Relaxed point defects in GeAs (P63/m)

Each is one defect in a periodic cell, named by the atoms that it adds and removes. Nearby atoms may have rearranged, and its site needn't be the most stable one. Unless it was free, the lattice is the bulk crystal's, which may come from another functional.

In in place of one Ge atom (As108Ge107In, charge -1), relaxed in r2SCAN:
216
Lattice="0 0 -11.2844 14.7382 -25.5273 0 -14.7382 -25.5273 0" pbc="T T T"
As -7.291 -23.877 -10.477
As -11.634 -28.098 -10.358
As -3.731 -27.567 -10.353
Ge -1.392 -26.938 -10.358
Ge -9.556 -24.706 -10.37
Ge -1.563 -24.488 -10.353
As 0.379 -22.995 -10.353
As 0.649 -47.032 -10.342
Ge -1.289 -45.541 -10.344
As -3.716 -40.568 -10.342
As 4.403 -40.137 -10.343
Ge -5.437 -38.835 -10.343
Ge 6.87 -36.345 -10.343
As -7.486 -34.804 -10.342
As 7.51 -33.988 -10.342
Ge 10.624 -29.407 -10.344
Ge -9.358 -27.153 -10.334
As 3.098 -27.167 -10.345
As 10.949 -26.979 -10.342
Ge 6.701 -25.51 -10.346
Ge 4.305 -25.008 -10.349
As 7.87 -23.304 -10.347
Ge 11.434 -21.404 -10.344
As -9.372 -20.693 -10.346
As 9.656 -19.731 -10.344
Ge -10.702 -18.582 -10.347
Ge -9.073 -16.748 -10.348
Ge 7.267 -14.684 -10.345
As -5.352 -14.322 -10.345
As 5.009 -13.736 -10.344
Ge -5.66 -11.892 -10.345
Ge 4.77 -9.3 -10.343
As -2.482 -7.305 -10.343
As 1.502 -7.081 -10.344
Ge 3.994 -6.974 -10.343
Ge -1.906 -4.932 -10.344
Ge 1.92 -46.119 -8.463
Ge -4.009 -44.076 -8.463
As -1.517 -43.975 -8.464
As 2.484 -43.745 -8.463
Ge -4.782 -41.75 -8.463
Ge 5.654 -39.172 -8.463
As -5.015 -37.318 -8.463
As 5.346 -36.74 -8.463
Ge -7.276 -36.371 -8.463
Ge 9.067 -34.319 -8.463
Ge 10.696 -32.488 -8.463
As -9.671 -31.316 -8.463
As 9.371 -30.374 -8.464
Ge -11.443 -29.626 -8.463
As -0.298 -28.059 -8.464
As -7.979 -27.861 -8.463
As 7.186 -27.032 -8.463
Ge 1.635 -26.569 -8.464
Ge 9.524 -26.339 -8.464
Ge -4.229 -26.068 -8.463
In -6.736 -25.481 -8.464
As -10.972 -24.078 -8.464
Ge 1.465 -24.116 -8.464
As -2.993 -23.91 -8.464
Ge 9.327 -23.9 -8.463
As 3.831 -23.499 -8.464
As 11.588 -22.955 -8.464
Ge -10.62 -21.665 -8.464
As -7.518 -17.073 -8.463
As 7.477 -16.249 -8.463
Ge -6.876 -14.719 -8.463
Ge 5.427 -12.219 -8.463
As -4.41 -10.927 -8.463
As 3.709 -10.487 -8.463
Ge 1.301 -5.511 -8.463
As -0.647 -4.022 -8.463
As 0.649 -47.032 -6.585
Ge -1.29 -45.541 -6.583
As -3.716 -40.568 -6.585
As 4.403 -40.137 -6.583
Ge -5.437 -38.835 -6.584
Ge 6.87 -36.345 -6.583
As -7.486 -34.804 -6.584
As 7.51 -33.988 -6.584
Ge 10.624 -29.407 -6.584
As -11.634 -28.098 -6.567
As -3.731 -27.568 -6.574
Ge -9.358 -27.153 -6.592
As 3.098 -27.167 -6.582
As 10.948 -26.978 -6.585
Ge -1.391 -26.939 -6.57
Ge 6.701 -25.51 -6.581
Ge 4.305 -25.007 -6.578
Ge -9.556 -24.707 -6.558
Ge -1.563 -24.488 -6.575
As 7.869 -23.303 -6.579
As 0.379 -22.995 -6.574
Ge 11.434 -21.404 -6.583
As -9.372 -20.694 -6.581
As 9.655 -19.731 -6.582
Ge -10.702 -18.582 -6.579
Ge -9.073 -16.748 -6.579
Ge 7.267 -14.684 -6.582
As -5.352 -14.322 -6.582
As 5.009 -13.736 -6.582
Ge -5.66 -11.892 -6.582
Ge 4.77 -9.3 -6.583
As -2.482 -7.305 -6.583
As 1.502 -7.081 -6.582
Ge 3.994 -6.974 -6.583
Ge -1.907 -4.932 -6.583
As -7.291 -23.878 -6.45
Ge 1.915 -46.126 -4.702
Ge -4.004 -44.079 -4.702
As -1.513 -43.975 -4.703
As 2.477 -43.75 -4.7
Ge -4.778 -41.753 -4.705
Ge 5.652 -39.169 -4.702
As -5.014 -37.32 -4.702
As 5.347 -36.737 -4.702
Ge -7.273 -36.37 -4.702
Ge 9.066 -34.315 -4.704
Ge 10.696 -32.485 -4.704
As -9.664 -31.328 -4.701
As 9.369 -30.372 -4.703
Ge -11.434 -29.643 -4.698
As -0.3 -28.059 -4.687
As -7.867 -27.735 -4.721
As 7.194 -27.032 -4.702
Ge 1.64 -26.573 -4.693
Ge 9.53 -26.338 -4.702
Ge -4.299 -26.031 -4.729
Ge -6.717 -25.509 -4.725
As -11.005 -24.09 -4.677
Ge 1.467 -24.121 -4.694
As -3.05 -23.877 -4.714
Ge 9.337 -23.899 -4.703
As 3.829 -23.494 -4.696
As 11.597 -22.954 -4.702
Ge -10.627 -21.676 -4.704
As -7.515 -17.069 -4.699
As 7.481 -16.25 -4.701
Ge -6.877 -14.713 -4.7
Ge 5.432 -12.219 -4.702
As -4.41 -10.922 -4.701
As 3.712 -10.487 -4.702
Ge 1.303 -5.52 -4.694
As -0.643 -4.029 -4.7
As 0.644 -47.033 -2.821
Ge -1.292 -45.54 -2.821
As -3.716 -40.574 -2.821
As 4.402 -40.133 -2.821
Ge -5.433 -38.837 -2.821
Ge 6.869 -36.339 -2.821
As -7.483 -34.805 -2.821
As 7.513 -33.983 -2.821
Ge 10.621 -29.409 -2.82
As -11.576 -28.093 -2.821
As -3.815 -27.524 -2.822
As 3.115 -27.168 -2.822
Ge -9.307 -27.146 -2.822
As 10.95 -26.981 -2.821
Ge -1.439 -26.934 -2.821
Ge 6.707 -25.51 -2.821
Ge 4.315 -25.008 -2.822
Ge -9.532 -24.711 -2.821
Ge -1.609 -24.485 -2.821
As -7.176 -24.043 -2.821
As 7.875 -23.306 -2.821
As 0.352 -23.003 -2.821
Ge 11.434 -21.404 -2.821
As -9.385 -20.696 -2.821
As 9.655 -19.731 -2.821
Ge -10.702 -18.579 -2.821
Ge -9.075 -16.744 -2.821
Ge 7.269 -14.683 -2.821
As -5.351 -14.318 -2.821
As 5.01 -13.736 -2.821
Ge -5.662 -11.889 -2.822
Ge 4.773 -9.303 -2.821
As -2.486 -7.307 -2.821
As 1.504 -7.096 -2.821
Ge 3.997 -6.979 -2.821
Ge -1.91 -4.935 -2.821
As -0.3 -28.059 -0.956
Ge 1.64 -26.573 -0.951
As -11.006 -24.09 -0.966
Ge 1.915 -46.126 -0.941
Ge -4.005 -44.079 -0.94
As -1.514 -43.975 -0.939
As 2.477 -43.75 -0.942
Ge -4.778 -41.752 -0.937
Ge 5.652 -39.169 -0.94
As -5.015 -37.32 -0.94
As 5.346 -36.737 -0.94
Ge -7.273 -36.369 -0.939
Ge 9.066 -34.314 -0.938
Ge 10.696 -32.484 -0.938
As -9.664 -31.328 -0.941
As 9.368 -30.373 -0.938
Ge -11.434 -29.643 -0.944
As -7.868 -27.735 -0.921
As 7.194 -27.032 -0.941
Ge 9.53 -26.339 -0.94
Ge -4.299 -26.031 -0.914
Ge -6.717 -25.509 -0.917
Ge 1.467 -24.121 -0.948
As -3.051 -23.877 -0.928
Ge 9.337 -23.9 -0.94
As 3.83 -23.494 -0.946
As 11.597 -22.954 -0.94
Ge -10.627 -21.676 -0.938
As -7.514 -17.069 -0.943
As 7.481 -16.25 -0.941
Ge -6.877 -14.713 -0.942
Ge 5.432 -12.219 -0.94
As -4.411 -10.922 -0.941
As 3.712 -10.487 -0.941
Ge 1.303 -5.52 -0.947
As -0.644 -4.028 -0.942

In in place of one Ge atom (As108Ge107In, atomic moments summing to 0.5 μB), relaxed in r2SCAN:
216
Lattice="0 0 -11.2844 14.7382 -25.5273 0 -14.7382 -25.5273 0" pbc="T T T"
As 0.646 -47.041 -10.343
Ge -1.3 -45.552 -10.344
As -3.713 -40.568 -10.342
As 4.404 -40.132 -10.343
Ge -5.435 -38.835 -10.343
Ge 6.874 -36.345 -10.343
As -7.481 -34.805 -10.343
As 7.514 -33.988 -10.342
Ge 10.622 -29.408 -10.346
As -11.604 -28.102 -10.344
As -3.836 -27.545 -10.346
Ge -9.343 -27.161 -10.346
As 3.091 -27.158 -10.346
As 10.95 -26.981 -10.344
Ge -1.49 -26.871 -10.346
Ge 6.708 -25.529 -10.347
Ge 4.32 -25.003 -10.349
Ge -9.522 -24.721 -10.346
In -1.657 -24.132 -10.349
As -7.179 -24.045 -10.347
As 7.862 -23.318 -10.345
As 0.588 -22.834 -10.347
Ge 11.422 -21.412 -10.345
As -9.369 -20.683 -10.346
As 9.653 -19.73 -10.343
Ge -10.7 -18.571 -10.345
Ge -9.07 -16.739 -10.347
Ge 7.269 -14.685 -10.345
As -5.351 -14.322 -10.345
As 5.011 -13.735 -10.345
Ge -5.656 -11.891 -10.345
Ge 4.778 -9.305 -10.347
As -2.476 -7.305 -10.344
As 1.513 -7.078 -10.345
Ge 4.007 -6.978 -10.346
Ge -1.907 -4.932 -10.344
Ge 1.91 -46.127 -8.463
Ge -4.009 -44.076 -8.463
As -1.515 -43.983 -8.465
As 2.478 -43.753 -8.464
Ge -4.779 -41.749 -8.464
Ge 5.656 -39.167 -8.463
As -5.01 -37.319 -8.463
As 5.348 -36.736 -8.463
Ge -7.27 -36.372 -8.463
Ge 9.07 -34.32 -8.464
Ge 10.702 -32.491 -8.463
As -9.655 -31.326 -8.463
As 9.374 -30.377 -8.465
Ge -11.429 -29.65 -8.463
As -0.353 -27.938 -8.474
As -7.881 -27.765 -8.467
As 7.191 -27.052 -8.467
Ge 1.634 -26.515 -8.478
Ge 9.526 -26.345 -8.465
Ge -6.708 -25.567 -8.462
As -10.942 -24.079 -8.465
Ge 1.513 -24.051 -8.458
Ge 9.321 -23.907 -8.459
As 11.58 -22.961 -8.462
Ge -10.618 -21.65 -8.464
As -7.519 -17.073 -8.463
As 7.479 -16.25 -8.463
Ge -6.874 -14.717 -8.463
Ge 5.431 -12.217 -8.463
As -4.405 -10.927 -8.463
As 3.713 -10.481 -8.463
Ge 1.299 -5.514 -8.462
As -0.643 -4.022 -8.463
Ge -4.312 -26.046 -8.445
As 3.89 -23.506 -8.435
As -3.228 -23.845 -8.298
As 0.645 -47.04 -6.584
Ge -1.301 -45.55 -6.585
As -3.713 -40.569 -6.585
As 4.404 -40.132 -6.583
Ge -5.435 -38.836 -6.584
Ge 6.874 -36.345 -6.584
As -7.481 -34.805 -6.583
As 7.515 -33.988 -6.585
Ge 10.625 -29.408 -6.585
As -11.595 -28.101 -6.581
As -3.811 -27.57 -6.578
Ge -9.333 -27.161 -6.581
As 3.062 -27.174 -6.591
As 10.959 -26.981 -6.591
Ge -1.463 -26.905 -6.565
Ge 6.716 -25.543 -6.573
Ge 4.322 -25.04 -6.571
Ge -9.522 -24.721 -6.584
Ge -1.636 -24.454 -6.58
As -7.183 -24.031 -6.59
As 7.853 -23.322 -6.577
As 0.338 -22.996 -6.581
Ge 11.421 -21.41 -6.583
As -9.37 -20.682 -6.582
As 9.651 -19.73 -6.583
Ge -10.701 -18.57 -6.582
Ge -9.07 -16.739 -6.58
Ge 7.269 -14.685 -6.582
As -5.351 -14.322 -6.582
As 5.011 -13.734 -6.582
Ge -5.656 -11.891 -6.582
Ge 4.778 -9.306 -6.58
As -2.475 -7.307 -6.583
As 1.513 -7.083 -6.583
Ge 4.007 -6.98 -6.582
Ge -1.906 -4.934 -6.582
Ge 1.907 -46.128 -4.702
Ge -4.008 -44.077 -4.703
As -1.514 -43.984 -4.705
As 2.476 -43.755 -4.701
Ge -4.777 -41.75 -4.705
Ge 5.655 -39.164 -4.702
As -5.009 -37.321 -4.703
As 5.349 -36.733 -4.702
Ge -7.267 -36.371 -4.702
Ge 9.068 -34.318 -4.704
Ge 10.7 -32.49 -4.704
As -9.654 -31.326 -4.702
As 9.375 -30.374 -4.703
Ge -11.43 -29.651 -4.703
As -0.351 -28.051 -4.707
As -7.862 -27.756 -4.705
As 7.219 -27.069 -4.704
Ge 1.603 -26.575 -4.706
Ge 9.547 -26.346 -4.703
Ge -4.295 -26.041 -4.706
Ge -6.697 -25.546 -4.705
As -10.94 -24.081 -4.702
Ge 1.444 -24.126 -4.706
As -3.068 -23.877 -4.707
Ge 9.327 -23.91 -4.703
As 3.815 -23.518 -4.706
As 11.583 -22.959 -4.702
Ge -10.621 -21.652 -4.702
As -7.516 -17.069 -4.7
As 7.482 -16.251 -4.701
Ge -6.875 -14.712 -4.701
Ge 5.436 -12.219 -4.701
As -4.405 -10.924 -4.701
As 3.714 -10.486 -4.7
Ge 1.299 -5.518 -4.702
As -0.643 -4.025 -4.7
As 0.642 -47.038 -2.822
Ge -1.303 -45.547 -2.821
As -3.712 -40.574 -2.821
As 4.404 -40.129 -2.821
Ge -5.43 -38.837 -2.821
Ge 6.872 -36.34 -2.821
As -7.478 -34.806 -2.821
As 7.517 -33.984 -2.82
Ge 10.621 -29.409 -2.818
As -11.592 -28.1 -2.825
As -3.813 -27.572 -2.834
Ge -9.33 -27.161 -2.825
As 3.062 -27.176 -2.822
As 10.961 -26.982 -2.816
Ge -1.464 -26.907 -2.848
Ge 6.713 -25.547 -2.834
Ge 4.321 -25.041 -2.841
Ge -9.519 -24.721 -2.822
Ge -1.639 -24.455 -2.832
As -7.18 -24.03 -2.819
As 7.852 -23.326 -2.828
As 0.338 -22.998 -2.829
Ge 11.419 -21.407 -2.822
As -9.373 -20.681 -2.821
As 9.65 -19.727 -2.821
Ge -10.699 -18.567 -2.822
Ge -9.071 -16.735 -2.821
Ge 7.272 -14.684 -2.821
As -5.35 -14.319 -2.821
As 5.013 -13.736 -2.821
Ge -5.658 -11.889 -2.821
Ge 4.781 -9.306 -2.821
As -2.479 -7.309 -2.822
As 1.514 -7.084 -2.821
Ge 4.008 -6.98 -2.821
Ge -1.911 -4.936 -2.822
As -3.231 -23.849 -1.114
Ge -4.314 -26.049 -0.965
Ge 1.508 -24.055 -0.951
As 3.885 -23.507 -0.978
Ge 1.908 -46.129 -0.941
Ge -4.008 -44.077 -0.94
As -1.514 -43.984 -0.938
As 2.477 -43.755 -0.941
Ge -4.777 -41.75 -0.937
Ge 5.655 -39.164 -0.94
As -5.009 -37.321 -0.94
As 5.349 -36.733 -0.939
Ge -7.267 -36.372 -0.94
Ge 9.069 -34.318 -0.937
Ge 10.701 -32.489 -0.94
As -9.655 -31.323 -0.942
As 9.369 -30.378 -0.939
Ge -11.43 -29.647 -0.942
As -0.355 -27.938 -0.937
As -7.88 -27.767 -0.939
As 7.194 -27.054 -0.941
Ge 1.636 -26.52 -0.933
Ge 9.529 -26.347 -0.941
Ge -6.709 -25.568 -0.948
As -10.942 -24.082 -0.943
Ge 9.321 -23.909 -0.946
As 11.579 -22.96 -0.944
Ge -10.62 -21.653 -0.941
As -7.515 -17.069 -0.942
As 7.482 -16.251 -0.941
Ge -6.875 -14.712 -0.941
Ge 5.436 -12.219 -0.941
As -4.405 -10.924 -0.941
As 3.715 -10.486 -0.942
Ge 1.299 -5.515 -0.943
As -0.645 -4.024 -0.943

In in place of one Ge atom (As108Ge107In, charge +1), relaxed in r2SCAN:
216
Lattice="0 0 -11.2844 14.7382 -25.5273 0 -14.7382 -25.5273 0" pbc="T T T"
As 0.605 -47.062 -10.343
Ge -1.341 -45.567 -10.343
Ge 4.003 -44.106 -10.345
As -3.733 -40.603 -10.343
As 4.401 -40.137 -10.342
Ge -5.432 -38.847 -10.342
Ge 6.93 -36.377 -10.342
As -7.415 -34.781 -10.343
As 7.602 -34.028 -10.344
Ge -10.663 -32.456 -10.342
Ge 10.622 -29.449 -10.344
As -11.605 -28.078 -10.344
As -3.825 -27.532 -10.343
Ge -9.337 -27.257 -10.343
As 3.046 -27.177 -10.341
As 10.908 -27.018 -10.343
Ge -1.455 -26.914 -10.342
Ge 6.665 -25.533 -10.345
Ge 4.267 -25.019 -10.346
Ge -1.623 -24.462 -10.345
In -9.481 -24.351 -10.344
As -6.924 -23.88 -10.346
As 7.846 -23.333 -10.345
As 0.33 -22.984 -10.345
Ge 11.389 -21.445 -10.345
As -9.435 -20.717 -10.345
As 9.622 -19.762 -10.345
Ge -9.089 -16.754 -10.347
Ge 7.256 -14.672 -10.346
As -5.342 -14.39 -10.343
As 5.011 -13.684 -10.346
Ge -5.615 -11.955 -10.343
Ge 4.847 -9.26 -10.343
As -2.401 -7.32 -10.345
As 1.576 -7.04 -10.345
Ge -1.884 -4.936 -10.344
Ge 1.84 -46.125 -8.459
As -1.555 -44.001 -8.463
As 2.443 -43.765 -8.464
Ge -4.818 -41.768 -8.464
Ge 5.666 -39.18 -8.463
As -4.984 -37.334 -8.464
As 5.395 -36.745 -8.465
Ge -7.229 -36.354 -8.463
Ge 9.151 -34.389 -8.463
As -9.603 -31.255 -8.46
As 9.401 -30.452 -8.466
As -0.365 -28.049 -8.462
As -7.887 -27.608 -8.45
As 7.138 -27.06 -8.464
Ge 1.587 -26.564 -8.462
Ge 9.482 -26.383 -8.464
Ge -6.636 -25.422 -8.467
Ge 1.429 -24.112 -8.463
As -3.075 -23.86 -8.457
Ge 9.304 -23.939 -8.463
As 3.794 -23.501 -8.465
As 11.566 -22.991 -8.462
Ge 10.687 -18.572 -8.462
As -7.547 -17.107 -8.46
As 7.44 -16.241 -8.464
Ge -6.877 -14.755 -8.465
Ge 5.455 -12.176 -8.464
As -4.348 -11.007 -8.463
As 3.756 -10.415 -8.463
Ge -3.97 -7.017 -8.463
Ge 1.311 -5.487 -8.467
As -0.631 -4.003 -8.463
Ge -11.404 -29.612 -8.441
Ge -4.269 -26.027 -8.447
Ge -10.685 -21.66 -8.424
As -11.099 -24.077 -8.324
As 0.602 -47.055 -6.575
Ge -1.343 -45.564 -6.58
Ge 4.005 -44.091 -6.578
As -3.734 -40.603 -6.583
As 4.399 -40.126 -6.581
Ge -5.432 -38.847 -6.585
Ge 6.928 -36.377 -6.585
As -7.414 -34.78 -6.584
As 7.601 -34.028 -6.584
Ge -10.666 -32.459 -6.583
Ge 10.621 -29.452 -6.586
As -11.598 -28.051 -6.574
As -3.815 -27.533 -6.565
As 3.051 -27.177 -6.587
As 10.906 -27.019 -6.584
Ge -1.447 -26.915 -6.577
Ge 6.664 -25.531 -6.584
Ge 4.268 -25.017 -6.583
Ge -9.547 -24.649 -6.571
Ge -1.615 -24.462 -6.576
As -7.205 -23.945 -6.574
As 7.845 -23.333 -6.582
As 0.335 -22.983 -6.58
Ge 11.39 -21.44 -6.582
As -9.4 -20.674 -6.581
As 9.617 -19.762 -6.582
Ge -9.094 -16.74 -6.58
Ge 7.255 -14.672 -6.582
As -5.346 -14.389 -6.584
As 5.01 -13.683 -6.581
Ge -5.617 -11.954 -6.583
Ge 4.849 -9.26 -6.584
As -2.401 -7.321 -6.581
As 1.573 -7.044 -6.587
Ge -1.886 -4.937 -6.582
Ge -9.348 -27.094 -6.549
Ge 1.868 -46.131 -4.702
As -1.559 -43.996 -4.703
As 2.435 -43.759 -4.701
Ge -4.818 -41.766 -4.702
Ge 5.668 -39.175 -4.702
As -4.982 -37.337 -4.704
As 5.395 -36.741 -4.704
Ge -7.225 -36.355 -4.705
Ge 9.147 -34.388 -4.701
As -9.614 -31.25 -4.702
As 9.401 -30.45 -4.703
Ge -11.421 -29.614 -4.702
As -0.352 -28.053 -4.704
As -7.85 -27.699 -4.702
As 7.14 -27.058 -4.703
Ge 1.598 -26.569 -4.704
Ge 9.484 -26.382 -4.703
Ge -4.293 -25.997 -4.701
Ge -6.695 -25.479 -4.7
As -10.962 -24.07 -4.7
Ge 1.43 -24.117 -4.7
Ge 9.302 -23.938 -4.7
As -3.077 -23.843 -4.701
As 3.794 -23.501 -4.702
As 11.562 -22.99 -4.702
Ge -10.651 -21.638 -4.701
Ge 10.684 -18.571 -4.701
As -7.546 -17.101 -4.701
As 7.44 -16.24 -4.699
Ge -6.874 -14.751 -4.701
Ge 5.458 -12.174 -4.7
As -4.352 -11.006 -4.7
As 3.757 -10.413 -4.702
Ge -3.973 -7.017 -4.701
Ge 1.315 -5.49 -4.703
As -0.63 -4.008 -4.701
Ge -9.346 -27.095 -2.852
As 0.601 -47.053 -2.828
Ge -1.345 -45.564 -2.826
Ge 4.005 -44.088 -2.824
As -3.732 -40.605 -2.822
As 4.402 -40.124 -2.821
Ge -5.429 -38.846 -2.821
Ge 6.926 -36.377 -2.821
As -7.413 -34.785 -2.821
As 7.599 -34.027 -2.82
Ge -10.668 -32.459 -2.823
Ge 10.621 -29.451 -2.822
As -11.598 -28.05 -2.831
As -3.816 -27.535 -2.837
As 3.051 -27.174 -2.819
As 10.907 -27.018 -2.822
Ge -1.448 -26.917 -2.83
Ge 6.667 -25.533 -2.821
Ge 4.271 -25.015 -2.82
Ge -9.545 -24.651 -2.83
Ge -1.615 -24.463 -2.828
As -7.205 -23.942 -2.828
As 7.84 -23.331 -2.822
As 0.334 -22.983 -2.822
Ge 11.388 -21.44 -2.822
As -9.401 -20.67 -2.823
As 9.616 -19.762 -2.821
Ge -9.092 -16.739 -2.82
Ge 7.255 -14.667 -2.82
As -5.344 -14.388 -2.819
As 5.008 -13.684 -2.821
Ge -5.619 -11.954 -2.819
Ge 4.849 -9.26 -2.821
As -2.399 -7.323 -2.822
As 1.571 -7.043 -2.817
Ge -1.887 -4.939 -2.823
As -11.099 -24.079 -1.08
Ge -11.408 -29.613 -0.964
As -7.886 -27.611 -0.951
Ge -4.268 -26.026 -0.956
Ge -10.682 -21.662 -0.982
Ge 1.843 -46.126 -0.943
As -1.553 -44.003 -0.941
As 2.441 -43.765 -0.941
Ge -4.816 -41.766 -0.94
Ge 5.667 -39.182 -0.937
As -4.981 -37.337 -0.939
As 5.398 -36.746 -0.937
Ge -7.225 -36.355 -0.938
Ge 9.149 -34.389 -0.941
As -9.608 -31.256 -0.942
As 9.403 -30.451 -0.94
As -0.367 -28.046 -0.94
As 7.141 -27.06 -0.94
Ge 1.591 -26.567 -0.939
Ge 9.485 -26.384 -0.94
Ge -6.636 -25.424 -0.939
Ge 1.426 -24.116 -0.941
As -3.076 -23.858 -0.948
Ge 9.302 -23.939 -0.944
As 3.791 -23.501 -0.94
As 11.563 -22.992 -0.943
Ge 10.688 -18.571 -0.943
As -7.542 -17.107 -0.944
As 7.441 -16.243 -0.943
Ge -6.874 -14.755 -0.938
Ge 5.459 -12.175 -0.942
As -4.348 -11.007 -0.941
As 3.758 -10.415 -0.941
Ge -3.97 -7.018 -0.942
Ge 1.306 -5.487 -0.937
As -0.634 -4.001 -0.943
